Relaxed structures: P-6m2 WN(10-10) on P42/ncm AuI(001)

9 cells of WN(10-10) on 4 of AuI(001), with [0001] along [100]; the film is strained by +0.2% and −1.2% in the plane and +0.7% along its normal. The learned potential PET-MAD placed the film on the substrate, for up to three pairs of terminations. DFT then relaxed up to 6 Å on each side of the interface, with the rest of the substrate held and the rest of the film rigid, and the same atoms of each slab alone.

The interface (24 Au, 24 I, 45 N and 45 W atoms), relaxed in r2SCAN+rVV10:
138
Lattice="8.5554 0 0 0 8.5554 0 0 0 46.08" pbc="T T F"
I 0 2.143 6.994
I 4.278 2.143 6.994
I 0 6.42 6.994
I 4.278 6.42 6.994
Au 1.066 1.072 9.158
Au 5.344 1.072 9.158
Au 3.212 3.21 9.159
Au 7.49 3.21 9.159
Au 1.066 5.349 9.158
Au 5.344 5.349 9.158
Au 3.212 7.488 9.159
Au 7.49 7.488 9.159
I 2.139 0 11.319
I 6.417 0 11.319
I 2.139 4.278 11.319
I 6.417 4.278 11.319
I 0 2.139 14.026
I 4.278 2.139 14.026
I 0 6.417 14.026
I 4.278 6.417 14.026
Au 3.208 1.069 16.172
Au 7.486 1.069 16.172
Au 1.069 3.208 16.172
Au 5.347 3.208 16.172
Au 3.208 5.347 16.172
Au 7.486 5.347 16.172
Au 1.069 7.486 16.172
Au 5.347 7.486 16.172
I 2.139 0 18.319
I 6.417 0 18.319
I 2.139 4.278 18.319
I 6.417 4.278 18.319
I 0.012 6.414 21.045
I 4.31 6.385 21.043
I 0.015 2.135 21.062
I 4.306 2.111 21.063
Au 1.099 1.044 23.192
Au 5.376 1.04 23.212
Au 3.222 3.197 23.194
Au 7.503 3.201 23.213
Au 1.093 5.333 23.183
Au 5.372 5.329 23.206
Au 3.229 7.463 23.181
Au 7.507 7.47 23.207
I 2.145 4.269 25.341
I 2.172 8.523 25.337
I 6.419 4.256 25.366
I 6.454 8.535 25.367
N 2.22 0.661 28.583
N 5.071 0.66 28.572
N 7.928 0.66 28.575
N 2.222 3.508 28.583
N 5.07 3.51 28.575
N 7.926 3.509 28.572
N 2.221 6.363 28.571
N 5.071 6.362 28.569
N 7.926 6.363 28.569
W 0.793 2.085 29.282
W 3.648 2.085 29.283
W 6.499 2.085 29.275
W 0.794 4.938 29.276
W 3.647 4.937 29.277
W 6.498 4.938 29.273
W 0.794 7.788 29.277
W 3.647 7.787 29.277
W 6.498 7.787 29.274
N 7.923 2.085 30.95
N 5.075 4.937 30.949
N 7.924 4.937 30.949
N 5.076 7.788 30.949
N 7.924 7.788 30.949
N 2.222 2.085 30.953
N 5.076 2.085 30.95
N 2.222 4.938 30.951
N 2.222 7.787 30.951
W 0.795 0.659 31.731
W 3.648 0.659 31.731
W 6.499 0.659 31.732
W 0.795 3.512 31.731
W 3.648 3.512 31.731
W 6.499 3.512 31.731
W 0.795 6.363 31.73
W 3.648 6.363 31.73
W 6.5 6.363 31.73
N 2.224 0.658 33.399
N 5.076 0.658 33.399
N 7.928 0.658 33.399
N 2.224 3.51 33.399
N 5.076 3.51 33.399
N 7.928 3.51 33.399
N 2.224 6.362 33.399
N 5.076 6.362 33.399
N 7.928 6.362 33.399
W 0.8 2.086 34.227
W 3.652 2.086 34.227
W 6.503 2.086 34.227
W 0.8 4.937 34.227
W 3.652 4.937 34.227
W 6.503 4.937 34.227
W 0.8 7.789 34.227
W 3.652 7.789 34.227
W 6.503 7.789 34.227
N 2.228 2.086 35.868
N 5.08 2.086 35.868
N 7.931 2.086 35.868
N 2.228 4.938 35.868
N 5.08 4.938 35.868
N 7.931 4.938 35.868
N 2.228 7.79 35.868
N 5.08 7.79 35.868
N 7.931 7.79 35.868
W 0.808 0.66 36.715
W 3.659 0.66 36.715
W 6.511 0.66 36.715
W 0.808 3.512 36.715
W 3.659 3.512 36.715
W 6.511 3.512 36.715
W 0.808 6.364 36.715
W 3.659 6.364 36.715
W 6.511 6.364 36.715
N 2.23 0.66 38.373
N 5.082 0.66 38.373
N 7.933 0.66 38.373
N 2.23 3.512 38.373
N 5.082 3.512 38.373
N 7.933 3.512 38.373
N 2.23 6.363 38.373
N 5.082 6.363 38.373
N 7.933 6.363 38.373
W 0.801 2.085 39.094
W 3.653 2.085 39.094
W 6.504 2.085 39.094
W 0.801 4.936 39.094
W 3.653 4.936 39.094
W 6.504 4.936 39.094
W 0.801 7.788 39.094
W 3.653 7.788 39.094
W 6.504 7.788 39.094

The strained slab of P-6m2 WN(10-10) alone (45 N and 45 W atoms), relaxed in r2SCAN+rVV10:
90
Lattice="8.5554 0 0 0 8.5554 0 0 0 24" pbc="T T F"
N 2.218 0.662 6.722
N 5.07 0.662 6.722
N 7.921 0.663 6.722
N 2.218 3.514 6.722
N 5.07 3.514 6.722
N 7.921 3.514 6.722
N 2.218 6.366 6.722
N 5.07 6.366 6.722
N 7.921 6.366 6.722
W 0.792 2.089 7.428
W 3.644 2.089 7.428
W 6.496 2.088 7.428
W 0.792 4.941 7.428
W 3.644 4.94 7.428
W 6.496 4.94 7.428
W 0.792 7.792 7.428
W 3.644 7.792 7.428
W 6.496 7.792 7.428
N 2.218 2.089 9.101
N 5.07 2.089 9.101
N 7.922 2.089 9.101
N 2.218 4.94 9.1
N 5.07 4.94 9.101
N 7.921 4.94 9.101
N 2.218 7.792 9.101
N 5.069 7.792 9.1
N 7.921 7.792 9.1
W 0.792 0.663 9.882
W 3.643 0.663 9.882
W 6.495 0.663 9.882
W 0.791 3.515 9.882
W 3.643 3.515 9.882
W 6.495 3.515 9.882
W 0.791 6.366 9.882
W 3.643 6.366 9.882
W 6.495 6.367 9.882
N 2.219 0.662 11.549
N 5.07 0.662 11.549
N 7.922 0.662 11.549
N 2.219 3.514 11.549
N 5.07 3.514 11.549
N 7.922 3.514 11.549
N 2.219 6.366 11.549
N 5.07 6.366 11.549
N 7.922 6.366 11.549
W 0.794 2.089 12.376
W 3.646 2.089 12.376
W 6.498 2.089 12.376
W 0.794 4.941 12.376
W 3.646 4.941 12.376
W 6.498 4.941 12.376
W 0.794 7.793 12.376
W 3.646 7.793 12.376
W 6.498 7.793 12.376
N 2.223 2.09 14.017
N 5.074 2.09 14.017
N 7.926 2.09 14.017
N 2.223 4.942 14.017
N 5.074 4.942 14.017
N 7.926 4.942 14.017
N 2.223 7.794 14.017
N 5.074 7.794 14.017
N 7.926 7.794 14.017
W 0.802 0.664 14.865
W 3.654 0.664 14.865
W 6.506 0.664 14.865
W 0.802 3.516 14.865
W 3.654 3.516 14.865
W 6.506 3.516 14.865
W 0.802 6.367 14.865
W 3.654 6.367 14.865
W 6.506 6.367 14.865
N 2.224 0.664 16.522
N 5.076 0.664 16.522
N 7.928 0.664 16.522
N 2.224 3.515 16.522
N 5.076 3.515 16.522
N 7.928 3.515 16.522
N 2.224 6.367 16.522
N 5.076 6.367 16.522
N 7.928 6.367 16.522
W 0.795 2.088 17.244
W 3.647 2.088 17.244
W 6.499 2.088 17.244
W 0.795 4.94 17.244
W 3.647 4.94 17.244
W 6.499 4.94 17.244
W 0.795 7.792 17.244
W 3.647 7.792 17.244
W 6.499 7.792 17.244
